Relaxed point defects in Li8TaNb7O24 (R3)

Each is one defect in a periodic cell, named by the atoms that it adds and removes. Nearby atoms may have rearranged, and its site needn't be the most stable one. Unless it was free, the lattice is the bulk crystal's, which may come from another functional.

Ta in place of one O atom (Li16Nb14O47Ta3, charge +3), loosely relaxed in r2SCAN:
80
Lattice="-5.1372 -8.8978 0 -10.2743 0 0 0 -5.9319 -9.2493" pbc="T T T"
Li -7.653 -10.371 -9.159
O -14.373 -13.248 -8.599
O -9.274 -13.197 -8.603
O -11.928 -12.048 -8.594
O -4.45 -10.361 -8.649
O -9.586 -10.323 -8.567
O -6.675 -8.757 -8.58
O -11.866 -8.682 -8.605
O -9.34 -7.567 -8.62
O -4.174 -7.6 -8.639
O -6.988 -5.847 -8.606
O -6.799 -12.141 -8.525
Ta -10.29 -11.921 -7.651
Nb -5 -11.865 -7.666
Nb -7.701 -7.344 -7.706
Li -5.185 -8.909 -7.063
Nb -2.573 -7.43 -7.105
Li -12.815 -13.343 -7.028
Li -10.228 -8.918 -6.951
Li -7.694 -13.213 -6.899
O -6.026 -10.561 -6.357
O -8.728 -11.702 -6.324
O -11.206 -10.564 -6.317
O -3.379 -8.996 -6.299
O -8.363 -8.786 -6.306
O -6.063 -7.263 -6.307
O -8.54 -6.084 -6.276
O -5.811 -4.36 -6.272
O -0.7 -4.422 -6.311
O -13.852 -11.804 -6.248
O -11.146 -7.308 -6.237
O -3.438 -5.959 -6.204
Nb -7.682 -10.343 -5.491
Nb -12.8 -10.462 -5.302
Nb -5.213 -5.912 -5.319
Nb -10.179 -5.822 -5.345
Li -7.72 -7.459 -4.66
Li -10.245 -11.854 -4.633
Li -5.152 -11.804 -4.644
Li -12.836 -7.384 -4.164
O -9.294 -10.215 -4.06
O -11.953 -9.087 -3.982
O -6.782 -9.103 -3.998
O -4.474 -7.368 -3.953
O -11.839 -5.759 -3.956
O -6.726 -5.823 -3.973
O -9.399 -4.572 -3.981
O -7.026 -2.946 -3.964
O -1.914 -2.887 -4.028
O -14.431 -10.261 -3.901
O -9.588 -7.337 -3.95
O -4.264 -4.613 -3.892
Nb -10.256 -8.885 -3.104
Ta -5.141 -8.883 -3.062
Nb -2.555 -4.41 -3.088
Nb -7.734 -4.499 -3.017
Li -7.784 -10.385 -2.933
Li -12.873 -10.355 -2.37
Li -10.321 -5.954 -2.388
Li -5.086 -5.927 -2.338
O -8.481 -5.916 -1.765
O -8.645 -8.91 -1.653
O -13.859 -8.747 -1.67
O -11.163 -7.612 -1.68
O -5.846 -1.446 -1.688
O -6.01 -7.611 -1.637
O -3.216 -5.825 -1.639
O -6.165 -4.397 -1.614
O -11.274 -4.272 -1.649
O -8.577 -3.136 -1.648
O -3.43 -2.931 -1.64
O -0.819 -1.394 -1.536
Nb -12.819 -7.38 -0.777
Nb -5.245 -2.972 -0.776
Nb -7.613 -7.275 -0.68
Nb -10.187 -3.081 -0.675
Ta -2.533 -1.339 -0.468
Li -15.193 -8.873 -0.14
Li -10.295 -8.822 -0.049
Li -12.816 -4.485 -0.005

Ta in place of one O atom (Li16Nb14O47Ta3, charge +5), loosely relaxed in r2SCAN:
80
Lattice="-5.1372 -8.8978 0 -10.2743 0 0 0 -5.9319 -9.2493" pbc="T T T"
Li -10.272 -14.805 -9.246
Li -7.642 -10.423 -9.041
O -4.491 -10.404 -8.675
O -14.37 -13.267 -8.607
O -9.273 -13.204 -8.624
O -6.803 -12.216 -8.55
O -11.929 -12.061 -8.596
O -9.572 -10.338 -8.573
O -6.73 -8.773 -8.559
O -11.864 -8.698 -8.599
O -4.182 -7.691 -8.618
O -9.363 -7.554 -8.643
O -6.986 -5.863 -8.601
Nb -5.014 -11.905 -7.678
Nb -7.748 -7.315 -7.682
Ta -10.302 -11.939 -7.64
Nb -2.606 -7.381 -7.118
Li -12.815 -13.344 -7.028
Li -10.264 -8.911 -6.952
Li -5.216 -8.911 -7.035
Li -7.681 -13.175 -6.864
O -6.046 -10.579 -6.391
O -13.844 -11.804 -6.268
O -8.747 -11.689 -6.321
O -11.228 -10.547 -6.347
O -3.396 -8.964 -6.327
O -8.392 -8.784 -6.316
O -11.183 -7.295 -6.25
O -6.073 -7.251 -6.31
O -8.554 -6.085 -6.27
O -3.451 -5.921 -6.265
O -5.81 -4.359 -6.28
O -0.68 -4.43 -6.284
Nb -7.683 -10.329 -5.517
Nb -12.842 -10.436 -5.369
Nb -5.236 -5.913 -5.31
Nb -10.188 -5.842 -5.315
Li -10.188 -11.831 -4.651
Li -7.728 -7.461 -4.652
Li -5.158 -11.805 -4.627
O -9.25 -10.202 -4.007
O -11.935 -9.069 -4.012
O -6.753 -9.089 -4.04
Li -12.838 -7.382 -4.049
O -4.469 -7.338 -3.963
O -6.741 -5.81 -3.984
O -9.368 -4.587 -3.959
O -6.972 -2.9 -4.005
O -1.918 -2.885 -4.029
O -14.409 -10.232 -3.919
O -9.569 -7.347 -3.913
O -11.821 -5.776 -3.95
O -4.256 -4.604 -3.9
Nb -10.301 -8.903 -3.114
Ta -5.129 -8.856 -3.074
Nb -7.668 -4.387 -3.091
Nb -2.551 -4.423 -3.109
Li -7.678 -10.33 -3.008
Li -12.875 -10.302 -2.376
Li -10.325 -5.934 -2.383
Li -5.076 -5.923 -2.291
O -13.861 -8.724 -1.687
O -11.119 -7.632 -1.662
O -8.482 -5.807 -1.685
O -3.172 -5.846 -1.657
O -11.261 -4.214 -1.661
O -8.547 -3.08 -1.698
O -5.801 -1.439 -1.679
O -6.078 -7.62 -1.647
O -6.189 -4.397 -1.627
O -3.456 -3.025 -1.576
O -8.504 -8.928 -1.48
O -0.842 -1.377 -1.535
Nb -12.789 -7.391 -0.772
Nb -7.712 -7.183 -0.756
Nb -10.098 -3.118 -0.664
Nb -5.345 -2.977 -0.688
Ta -2.551 -1.593 -0.575
Li -15.192 -8.869 -0.175
Li -12.846 -4.555 -0.009

Ta in place of one O atom (Li16Nb14O47Ta3, charge +7), loosely relaxed in r2SCAN:
80
Lattice="-5.1372 -8.8978 0 -10.2743 0 0 0 -5.9319 -9.2493" pbc="T T T"
Li -2.638 -10.285 -9.139
O -14.48 -13.231 -8.672
O -12.029 -11.996 -8.652
O -9.473 -10.33 -8.66
O -4.202 -7.627 -8.651
O -7.054 -5.897 -8.65
O -9.317 -13.126 -8.643
O -6.919 -11.756 -8.644
O -4.58 -10.287 -8.598
O -6.972 -8.8 -8.641
O -11.651 -8.651 -8.635
O -1.93 -5.78 -8.635
Nb -2.545 -7.353 -7.757
Nb -5.036 -11.899 -7.689
Ta -10.457 -11.972 -7.64
Ta -7.789 -10.296 -7.633
Nb -7.429 -7.233 -7.353
Li -7.77 -13.342 -7.007
Li -4.974 -8.95 -7.013
Li -10.402 -8.907 -6.728
Li -7.765 -4.383 -6.743
O -8.42 -8.837 -6.459
O -8.71 -11.537 -6.385
O -11.248 -10.589 -6.376
O -6.277 -10.489 -6.354
O -3.203 -8.786 -6.358
O -8.666 -6.104 -6.418
O -5.818 -4.419 -6.37
O -0.764 -4.359 -6.378
O -13.944 -11.676 -6.315
O -11.289 -7.269 -6.314
O -5.927 -7.337 -6.322
O -3.441 -6.091 -6.321
Nb -12.887 -10.279 -5.39
Nb -10.382 -5.878 -5.438
Nb -4.97 -5.868 -5.257
Nb -7.667 -10.412 -4.785
Li -2.561 -7.419 -4.765
Li -15.367 -11.851 -4.689
Li -10.356 -11.777 -4.746
O -14.499 -10.182 -4.058
O -6.721 -5.763 -4.137
O -9.393 -4.615 -4.117
O -4.23 -4.47 -4.077
O -7.031 -2.84 -4.084
O -9.388 -10.263 -3.999
O -12.017 -9.051 -4.004
O -9.686 -7.35 -4.016
O -4.448 -7.298 -3.956
O -11.899 -5.784 -4.039
O -6.817 -8.978 -3.908
Li -7.777 -7.318 -3.915
O -1.8 -2.939 -3.875
Nb -7.707 -4.388 -3.292
Nb -10.394 -8.819 -3.065
Ta -5.041 -8.855 -2.993
Nb -2.66 -4.616 -2.986
Li -10.223 -5.958 -2.486
Li -7.692 -1.522 -2.308
Li -5.272 -5.956 -2.188
O -8.335 -5.901 -1.872
O -6.14 -4.257 -1.799
O -8.64 -3.163 -1.757
O -13.841 -8.778 -1.679
O -8.732 -8.728 -1.725
O -11.195 -7.553 -1.69
O -6.084 -7.622 -1.668
O -3.329 -5.908 -1.709
O -11.271 -4.442 -1.732
Li -2.551 -1.449 -1.706
O -3.433 -3.164 -1.648
O -5.823 -1.385 -1.64
O -0.587 -1.416 -1.64
Nb -10.344 -3.099 -0.916
Nb -5.129 -2.959 -0.851
Nb -7.815 -7.386 -0.8
Li -7.701 -4.491 -0.809
Nb -12.824 -7.444 -0.734
Li -5.308 -8.72 -0.184
Li -10.257 -8.931 -0.075

Ta in place of one O atom (Li16Nb14O47Ta3, charge +2, atomic moments summing to 0.8 μB), loosely relaxed in r2SCAN:
80
Lattice="-5.1372 -8.8978 0 -10.2743 0 0 0 -5.9319 -9.2493" pbc="T T T"
Li -7.665 -10.361 -9.197
O -14.38 -13.251 -8.598
O -9.291 -13.193 -8.592
O -11.936 -12.049 -8.593
O -4.454 -10.368 -8.647
O -9.589 -10.327 -8.562
O -6.69 -8.759 -8.585
O -11.887 -8.736 -8.637
O -9.359 -7.571 -8.613
O -4.188 -7.622 -8.624
O -6.992 -5.853 -8.603
O -6.807 -12.133 -8.513
Nb -5.002 -11.874 -7.651
Nb -7.717 -7.354 -7.708
Ta -10.303 -11.916 -7.639
Nb -2.551 -7.345 -7.193
Li -12.815 -13.351 -7.014
Li -10.25 -8.904 -6.964
Li -5.143 -8.889 -7.043
Li -7.693 -13.201 -6.878
O -6.023 -10.54 -6.358
O -13.846 -11.789 -6.253
O -8.726 -11.701 -6.318
O -11.192 -10.562 -6.305
O -3.319 -8.948 -6.275
O -8.38 -8.789 -6.304
O -11.123 -7.274 -6.258
O -6.07 -7.278 -6.3
O -8.526 -6.086 -6.263
O -5.829 -4.354 -6.265
O -0.691 -4.412 -6.301
O -3.451 -5.942 -6.179
Nb -7.682 -10.34 -5.491
Nb -12.811 -10.422 -5.314
Nb -5.214 -5.919 -5.326
Nb -10.177 -5.837 -5.332
Li -7.711 -7.448 -4.664
Li -10.264 -11.849 -4.637
Li -5.141 -11.821 -4.635
Li -12.85 -7.389 -4.272
O -9.286 -10.223 -4.05
O -11.944 -9.074 -3.974
O -6.784 -9.108 -3.996
O -11.837 -5.777 -3.953
O -6.726 -5.825 -3.962
O -9.385 -4.571 -3.973
O -1.907 -2.903 -4.045
O -14.431 -10.254 -3.908
O -4.485 -7.365 -3.94
O -9.577 -7.345 -3.946
O -4.272 -4.607 -3.897
O -7.03 -2.927 -3.949
Nb -10.252 -8.891 -3.093
Nb -2.567 -4.418 -3.096
Ta -5.141 -8.891 -3.048
Nb -7.714 -4.479 -3.007
Li -7.755 -10.417 -2.933
Li -12.865 -10.372 -2.371
Li -10.309 -5.951 -2.392
Li -5.098 -5.927 -2.345
O -8.646 -8.901 -1.652
O -13.856 -8.76 -1.664
O -11.157 -7.611 -1.668
O -8.478 -5.912 -1.735
O -11.262 -4.302 -1.671
O -3.409 -2.987 -1.661
O -5.835 -1.439 -1.68
O -6.013 -7.617 -1.63
O -3.221 -5.842 -1.646
O -6.151 -4.378 -1.623
O -8.583 -3.14 -1.633
O -0.809 -1.404 -1.568
Nb -12.822 -7.391 -0.777
Nb -5.214 -2.957 -0.752
Nb -7.618 -7.279 -0.659
Nb -10.217 -3.094 -0.678
Ta -2.537 -1.334 -0.487
Li -15.237 -8.878 -0.116
Li -10.299 -8.823 -0.044
Li -12.829 -4.495 -0.031

Ta in place of one O atom (Li16Nb14O47Ta3, charge +4, atomic moments summing to 0.7 μB), loosely relaxed in r2SCAN:
80
Lattice="-5.1372 -8.8978 0 -10.2743 0 0 0 -5.9319 -9.2493" pbc="T T T"
Li -7.643 -10.386 -9.12
O -4.46 -10.378 -8.661
O -14.374 -13.255 -8.603
O -9.272 -13.207 -8.61
O -6.797 -12.168 -8.552
O -11.926 -12.055 -8.594
O -9.576 -10.334 -8.569
O -6.694 -8.763 -8.571
O -11.855 -8.694 -8.611
O -9.348 -7.563 -8.629
O -4.189 -7.635 -8.625
O -6.992 -5.853 -8.601
Nb -5.009 -11.881 -7.676
Nb -7.722 -7.332 -7.694
Ta -10.293 -11.932 -7.645
Li -5.208 -8.911 -7.052
Nb -2.591 -7.403 -7.115
Li -12.813 -13.347 -7.027
Li -10.242 -8.912 -6.955
Li -7.69 -13.195 -6.896
O -6.033 -10.571 -6.372
O -13.851 -11.805 -6.258
O -8.734 -11.698 -6.321
O -11.218 -10.557 -6.33
O -3.391 -8.982 -6.315
O -8.375 -8.788 -6.311
O -6.07 -7.258 -6.301
O -8.549 -6.087 -6.274
O -5.81 -4.36 -6.274
O -0.693 -4.434 -6.308
O -11.166 -7.304 -6.237
O -3.448 -5.939 -6.233
Nb -7.68 -10.338 -5.502
Nb -12.827 -10.445 -5.341
Nb -5.221 -5.913 -5.311
Nb -10.187 -5.836 -5.334
Li -7.723 -7.464 -4.66
Li -10.214 -11.844 -4.648
Li -5.156 -11.804 -4.638
Li -12.836 -7.383 -4.1
O -9.274 -10.212 -4.035
O -11.944 -9.083 -3.997
O -6.774 -9.106 -4.011
O -4.476 -7.356 -3.953
O -11.83 -5.763 -3.951
O -6.735 -5.816 -3.974
O -9.379 -4.582 -3.972
O -6.994 -2.925 -3.985
O -1.915 -2.886 -4.026
O -14.419 -10.253 -3.909
O -9.581 -7.344 -3.933
O -4.26 -4.605 -3.889
Nb -10.277 -8.894 -3.109
Ta -5.137 -8.88 -3.065
Nb -7.696 -4.43 -3.063
Nb -2.552 -4.414 -3.091
Li -7.749 -10.378 -2.955
Li -12.87 -10.324 -2.368
Li -10.324 -5.947 -2.386
Li -5.079 -5.924 -2.32
O -13.859 -8.734 -1.677
O -11.146 -7.623 -1.673
O -8.483 -5.863 -1.714
O -11.264 -4.256 -1.653
O -8.557 -3.113 -1.67
O -5.827 -1.445 -1.685
O -8.596 -8.905 -1.594
O -6.048 -7.629 -1.642
O -3.198 -5.833 -1.646
O -6.174 -4.392 -1.62
O -3.428 -2.949 -1.599
O -0.818 -1.398 -1.533
Nb -12.806 -7.383 -0.774
Nb -7.668 -7.229 -0.725
Nb -10.142 -3.107 -0.669
Nb -5.287 -2.972 -0.732
Ta -2.541 -1.434 -0.495
Li -15.196 -8.868 -0.154
Li -10.294 -8.848 -0.025
Li -12.821 -4.512 -0.013

Ta in place of one O atom (Li16Nb14O47Ta3, charge +6, atomic moments summing to 0.9 μB), loosely relaxed in r2SCAN:
80
Lattice="-5.1372 -8.8978 0 -10.2743 0 0 0 -5.9319 -9.2493" pbc="T T T"
Li -2.637 -10.307 -9.194
O -14.475 -13.228 -8.673
O -9.33 -13.147 -8.653
O -7.058 -5.889 -8.652
O -12.035 -12.009 -8.637
O -6.915 -11.783 -8.613
O -9.48 -10.33 -8.627
O -4.549 -10.289 -8.611
O -6.967 -8.816 -8.614
O -11.669 -8.662 -8.625
O -4.221 -7.616 -8.635
O -1.928 -5.784 -8.623
Nb -2.554 -7.357 -7.757
Nb -5.037 -11.886 -7.694
Ta -10.442 -11.981 -7.644
Ta -7.781 -10.324 -7.528
Nb -7.419 -7.23 -7.391
Li -7.756 -13.367 -7.011
Li -4.97 -8.953 -7.022
Li -12.904 -13.289 -6.855
Li -10.424 -8.906 -6.739
O -8.745 -11.637 -6.386
O -11.24 -10.599 -6.361
O -6.175 -10.508 -6.366
O -8.451 -8.805 -6.444
O -3.2 -8.798 -6.355
O -8.662 -6.098 -6.429
O -5.836 -4.435 -6.369
O -0.745 -4.369 -6.373
O -13.916 -11.698 -6.316
O -11.289 -7.265 -6.319
O -5.934 -7.347 -6.319
O -3.447 -6.096 -6.313
Nb -12.886 -10.299 -5.39
Nb -10.358 -5.887 -5.438
Nb -4.988 -5.875 -5.261
Nb -7.713 -10.343 -4.858
Li -2.567 -7.411 -4.758
Li -10.356 -11.787 -4.737
Li -5.12 -11.84 -4.711
O -6.73 -5.762 -4.115
O -9.399 -4.604 -4.098
O -4.255 -4.495 -4.057
O -7.03 -2.839 -4.055
O -9.418 -10.258 -3.98
O -14.489 -10.195 -4.048
O -12.023 -9.044 -4.005
O -9.675 -7.345 -4.008
O -4.453 -7.303 -3.953
O -11.894 -5.792 -4.04
O -6.8 -8.973 -3.883
Li -7.767 -7.326 -3.928
O -1.825 -2.947 -3.932
Nb -7.716 -4.388 -3.263
Nb -10.4 -8.823 -3.065
Nb -2.62 -4.532 -3.059
Ta -5.047 -8.865 -2.996
Li -10.232 -5.959 -2.481
Li -7.7 -1.513 -2.299
Li -5.236 -5.939 -2.215
O -8.345 -5.88 -1.837
O -6.143 -4.261 -1.776
Li -2.537 -1.438 -1.836
O -13.848 -8.778 -1.669
O -8.724 -8.718 -1.722
O -11.195 -7.554 -1.683
O -6.076 -7.607 -1.656
O -3.305 -5.876 -1.722
O -11.265 -4.434 -1.728
O -8.633 -3.154 -1.73
O -3.442 -3.15 -1.655
O -5.832 -1.383 -1.632
O -0.584 -1.425 -1.621
Nb -10.337 -3.109 -0.887
Nb -12.85 -7.388 -0.776
Nb -7.803 -7.379 -0.795
Nb -5.129 -2.954 -0.843
Li -7.695 -4.469 -0.731
Li -5.3 -8.715 -0.184
Li -10.275 -8.915 -0.094

Ta in place of one Li atom (Li15Nb14O48Ta3, charge +4), loosely relaxed in r2SCAN:
80
Lattice="-5.1372 -8.8978 0 -10.2743 0 0 0 -5.9319 -9.2493" pbc="T T T"
O -14.441 -13.228 -8.582
O -9.262 -13.195 -8.583
O -11.93 -12.083 -8.579
O -6.799 -12.025 -8.625
O -9.63 -10.324 -8.584
O -4.439 -10.315 -8.601
O -11.875 -8.768 -8.633
O -6.716 -8.788 -8.605
O -9.372 -7.576 -8.579
O -4.253 -7.586 -8.604
O -7.015 -5.894 -8.627
O -1.865 -5.886 -8.572
Ta -10.27 -11.861 -7.665
Nb -5.186 -11.809 -7.682
Nb -2.591 -7.482 -7.676
Nb -7.629 -7.395 -7.678
Li -12.805 -13.305 -6.953
Li -10.257 -8.948 -6.954
Li -5.135 -8.9 -6.954
Li -7.756 -13.334 -6.949
O -13.858 -11.759 -6.256
O -8.711 -11.71 -6.282
O -11.197 -10.587 -6.293
O -6.021 -10.547 -6.308
O -8.395 -8.813 -6.261
O -3.264 -8.832 -6.3
O -11.245 -7.32 -6.288
O -6.126 -7.317 -6.298
O -8.581 -6.083 -6.283
O -3.438 -6.123 -6.261
O -5.785 -4.404 -6.286
O -0.71 -4.385 -6.276
Nb -10.274 -5.931 -5.501
Nb -12.879 -10.387 -5.41
Nb -7.693 -10.342 -5.413
Nb -5.117 -5.959 -5.41
Li -10.27 -11.867 -4.814
Li -15.39 -11.859 -4.622
Li -7.707 -7.438 -4.615
Li -2.589 -7.398 -4.62
O -9.292 -10.293 -3.994
O -14.399 -10.24 -3.96
O -11.956 -9.061 -3.971
O -6.809 -9.111 -3.955
O -4.483 -7.351 -3.96
O -6.716 -5.813 -3.971
O -4.268 -4.61 -3.989
O -6.986 -2.89 -3.989
O -1.878 -2.913 -3.977
O -9.657 -7.307 -3.844
O -11.77 -5.775 -3.848
O -9.385 -4.719 -3.841
Nb -10.32 -9.067 -3.069
Ta -5.136 -8.896 -3.075
Nb -7.532 -4.393 -3.062
Nb -2.69 -4.327 -3.068
Li -12.915 -10.349 -2.38
Li -7.646 -10.335 -2.385
Li -5.13 -6.005 -2.381
Ta -10.268 -5.931 -2.418
O -13.854 -8.754 -1.66
O -8.718 -8.76 -1.654
O -6.048 -7.622 -1.669
O -11.132 -7.48 -1.651
O -3.232 -5.863 -1.651
O -8.606 -3.169 -1.661
O -3.452 -3.129 -1.651
O -0.658 -1.43 -1.668
O -8.502 -5.898 -1.644
O -11.189 -4.419 -1.648
O -6.125 -4.345 -1.64
O -5.837 -1.418 -1.645
Nb -7.656 -7.566 -0.658
Nb -12.994 -7.383 -0.665
Nb -5.135 -2.961 -0.698
Nb -10.174 -2.844 -0.659
Li -5.134 -8.897 -0.051
Li -10.27 -8.845 -0.015
Li -12.799 -4.482 -0.007
Li -7.749 -4.471 -0.013

Nb in place of one O atom (Li16Nb15O47Ta2, charge +1), loosely relaxed in r2SCAN:
80
Lattice="-5.1372 -8.8978 0 -10.2743 0 0 0 -5.9319 -9.2493" pbc="T T T"
Li -7.663 -10.328 -9.236
O -14.402 -13.25 -8.61
O -9.307 -13.176 -8.594
O -11.947 -12.054 -8.595
O -4.434 -10.357 -8.637
O -9.596 -10.321 -8.568
O -11.911 -8.794 -8.614
O -6.717 -8.755 -8.577
O -9.389 -7.577 -8.603
O -7.01 -5.854 -8.596
O -6.802 -12.154 -8.506
O -4.274 -7.575 -8.467
Ta -10.309 -11.89 -7.651
Nb -5.005 -11.863 -7.667
Nb -7.734 -7.374 -7.719
Nb -2.499 -7.338 -7.218
Li -12.806 -13.359 -7.019
Li -10.257 -8.897 -7.002
Li -5.148 -8.855 -7.017
Li -7.697 -13.21 -6.863
O -6.027 -10.53 -6.368
O -13.837 -11.782 -6.259
O -8.731 -11.701 -6.316
O -11.19 -10.554 -6.299
O -3.314 -8.918 -6.259
O -8.4 -8.798 -6.299
O -11.098 -7.258 -6.279
O -6.11 -7.289 -6.271
O -8.532 -6.081 -6.265
O -5.83 -4.352 -6.273
O -0.677 -4.39 -6.282
O -3.448 -5.977 -6.161
Nb -7.682 -10.339 -5.49
Nb -12.822 -10.404 -5.326
Nb -5.222 -5.925 -5.334
Nb -10.152 -5.796 -5.298
Li -7.691 -7.434 -4.673
Li -10.263 -11.851 -4.648
Li -15.393 -11.842 -4.627
Li -12.874 -7.385 -4.347
O -1.888 -2.93 -4.08
O -9.272 -10.24 -4.021
O -11.939 -9.06 -3.981
O -6.787 -9.121 -3.997
O -11.811 -5.817 -3.955
O -6.725 -5.816 -3.961
O -9.351 -4.589 -3.954
O -14.427 -10.252 -3.923
O -9.548 -7.351 -3.946
O -4.507 -7.374 -3.927
O -4.274 -4.619 -3.931
O -7.021 -2.898 -3.942
Nb -10.249 -8.884 -3.105
Nb -2.578 -4.433 -3.123
Ta -5.149 -8.911 -3.031
Li -7.701 -10.475 -2.916
Nb -7.617 -4.436 -2.944
Li -12.852 -10.375 -2.361
Li -10.283 -5.945 -2.396
Li -5.111 -5.92 -2.348
O -13.853 -8.784 -1.665
O -8.644 -8.836 -1.658
O -11.151 -7.608 -1.662
O -8.463 -5.89 -1.696
O -3.226 -5.886 -1.677
O -11.243 -4.338 -1.689
O -3.356 -3.129 -1.717
O -5.825 -1.399 -1.666
O -6.021 -7.627 -1.615
O -6.125 -4.339 -1.647
O -8.609 -3.123 -1.634
O -0.802 -1.411 -1.598
Nb -12.826 -7.409 -0.784
Nb -7.638 -7.288 -0.665
Nb -10.27 -3.079 -0.701
Nb -5.117 -2.85 -0.685
Nb -2.669 -1.391 -0.479
Li -15.303 -8.918 -0.115
Li -12.829 -4.513 -0.082
Li -10.326 -8.781 -0.04

Nb in place of one O atom (Li16Nb15O47Ta2, charge +3), loosely relaxed in r2SCAN:
80
Lattice="-5.1372 -8.8978 0 -10.2743 0 0 0 -5.9319 -9.2493" pbc="T T T"
Li -7.64 -10.372 -9.158
O -4.454 -10.364 -8.65
O -14.374 -13.248 -8.598
O -9.275 -13.201 -8.6
O -11.925 -12.044 -8.59
O -9.571 -10.331 -8.564
O -6.679 -8.757 -8.577
O -11.842 -8.689 -8.575
O -9.34 -7.567 -8.613
O -4.174 -7.619 -8.622
O -6.987 -5.845 -8.605
O -6.799 -12.156 -8.528
Nb -5.005 -11.867 -7.671
Nb -7.696 -7.345 -7.707
Ta -10.285 -11.922 -7.649
Li -5.195 -8.912 -7.07
Nb -2.59 -7.451 -7.122
Li -12.815 -13.343 -7.029
Li -10.235 -8.908 -6.951
Li -7.696 -13.218 -6.901
O -6.031 -10.563 -6.36
O -13.851 -11.803 -6.25
O -8.729 -11.705 -6.316
O -11.208 -10.565 -6.316
O -3.392 -9 -6.3
O -8.366 -8.785 -6.302
O -6.07 -7.265 -6.3
O -8.548 -6.081 -6.277
O -5.808 -4.366 -6.273
O -0.701 -4.419 -6.306
O -11.168 -7.301 -6.234
O -3.437 -5.973 -6.215
Nb -7.685 -10.342 -5.488
Nb -12.801 -10.465 -5.3
Nb -5.209 -5.916 -5.317
Nb -10.181 -5.822 -5.345
Li -7.72 -7.46 -4.662
Li -10.24 -11.857 -4.639
Li -5.155 -11.807 -4.647
O -9.299 -10.214 -4.059
Li -12.832 -7.381 -4.146
O -11.956 -9.089 -3.983
O -6.784 -9.107 -3.993
O -4.473 -7.37 -3.953
O -9.592 -7.336 -3.959
O -11.836 -5.756 -3.951
O -6.726 -5.822 -3.972
O -9.396 -4.572 -3.979
O -7.021 -2.947 -3.965
O -1.916 -2.886 -4.025
O -14.428 -10.264 -3.906
O -4.265 -4.62 -3.9
Nb -10.257 -8.881 -3.104
Ta -5.139 -8.89 -3.063
Nb -2.56 -4.409 -3.087
Nb -7.73 -4.495 -3.016
Li -7.8 -10.389 -2.924
Li -12.871 -10.349 -2.361
Li -10.327 -5.941 -2.396
Li -5.089 -5.926 -2.333
O -8.491 -5.908 -1.76
O -8.658 -8.87 -1.661
O -13.851 -8.738 -1.676
O -11.166 -7.6 -1.687
O -3.459 -2.951 -1.67
O -5.848 -1.434 -1.679
O -6.017 -7.615 -1.638
O -3.218 -5.823 -1.638
O -6.167 -4.392 -1.61
O -11.282 -4.264 -1.641
O -8.573 -3.135 -1.648
O -0.77 -1.391 -1.535
Nb -12.815 -7.372 -0.775
Nb -5.236 -2.964 -0.778
Nb -7.629 -7.275 -0.696
Nb -10.18 -3.084 -0.67
Nb -2.513 -1.334 -0.479
Li -15.167 -8.877 -0.152
Li -10.29 -8.828 -0.05
Li -12.813 -4.479 0

Nb in place of one O atom (Li16Nb15O47Ta2, charge +5), loosely relaxed in r2SCAN:
80
Lattice="-5.1372 -8.8978 0 -10.2743 0 0 0 -5.9319 -9.2493" pbc="T T T"
Li -12.831 -10.32 -9.176
O -9.581 -10.61 -8.727
O -6.987 -5.867 -8.713
O -9.318 -13.29 -8.583
O -14.454 -13.216 -8.628
O -12.026 -12.061 -8.596
O -6.938 -11.801 -8.572
O -4.441 -10.328 -8.628
O -11.746 -8.699 -8.572
O -4.2 -7.582 -8.644
O -1.892 -5.808 -8.586
O -6.63 -8.807 -8.47
O -9.006 -8.375 -7.848
Nb -5.105 -11.841 -7.722
Nb -2.576 -7.349 -7.711
Ta -10.398 -12.054 -7.618
Nb -7.907 -10.129 -7.599
Nb -7.505 -7.126 -7.491
Li -7.736 -13.334 -6.981
Li -5.085 -8.911 -7.021
Li -12.956 -13.211 -6.883
Li -10.605 -8.889 -6.893
O -8.752 -11.59 -6.404
O -11.274 -10.622 -6.368
O -6.208 -10.54 -6.38
O -13.968 -11.677 -6.274
O -3.257 -8.794 -6.313
O -11.309 -7.269 -6.26
O -8.624 -6.074 -6.342
O -3.47 -6.099 -6.277
O -5.877 -4.478 -6.305
O -0.717 -4.4 -6.347
O -6.102 -7.357 -6.213
Nb -12.904 -10.313 -5.399
Nb -10.377 -5.889 -5.386
Nb -5.053 -5.944 -5.268
Nb -7.629 -10.372 -4.903
Li -15.332 -11.874 -4.728
Li -10.344 -11.794 -4.692
Li -2.577 -7.414 -4.702
O -9.375 -10.205 -4.079
O -1.773 -3.044 -4.072
O -14.484 -10.217 -3.985
O -12.003 -9.047 -3.998
O -9.61 -7.36 -4.005
Li -7.707 -7.306 -4.042
O -11.86 -5.815 -3.966
O -6.682 -5.745 -3.979
O -9.389 -4.608 -4.033
O -4.225 -4.537 -4.05
O -7.036 -2.832 -4.02
O -6.809 -9.003 -3.863
O -4.469 -7.339 -3.915
Nb -7.721 -4.363 -3.196
Nb -10.37 -8.826 -3.085
Nb -2.615 -4.492 -3.048
Ta -5.037 -8.889 -2.937
Li -10.238 -5.913 -2.414
Li -5.252 -5.952 -2.29
Li -7.682 -1.504 -2.315
O -8.345 -5.917 -1.792
O -8.725 -8.754 -1.693
O -11.19 -7.539 -1.703
O -3.309 -5.847 -1.709
O -11.249 -4.315 -1.675
O -6.1 -4.274 -1.731
O -3.425 -3.109 -1.688
O -5.806 -1.401 -1.661
Li -2.483 -1.442 -1.733
O -13.819 -8.761 -1.649
O -6.07 -7.629 -1.61
O -8.554 -3.183 -1.618
O -0.527 -1.421 -1.529
Nb -7.806 -7.413 -0.759
Nb -12.841 -7.33 -0.782
Nb -5.11 -2.948 -0.809
Li -7.573 -4.631 -0.693
Nb -10.252 -3.084 -0.728
Li -10.249 -8.93 -0.143
Li -5.268 -8.717 -0.126
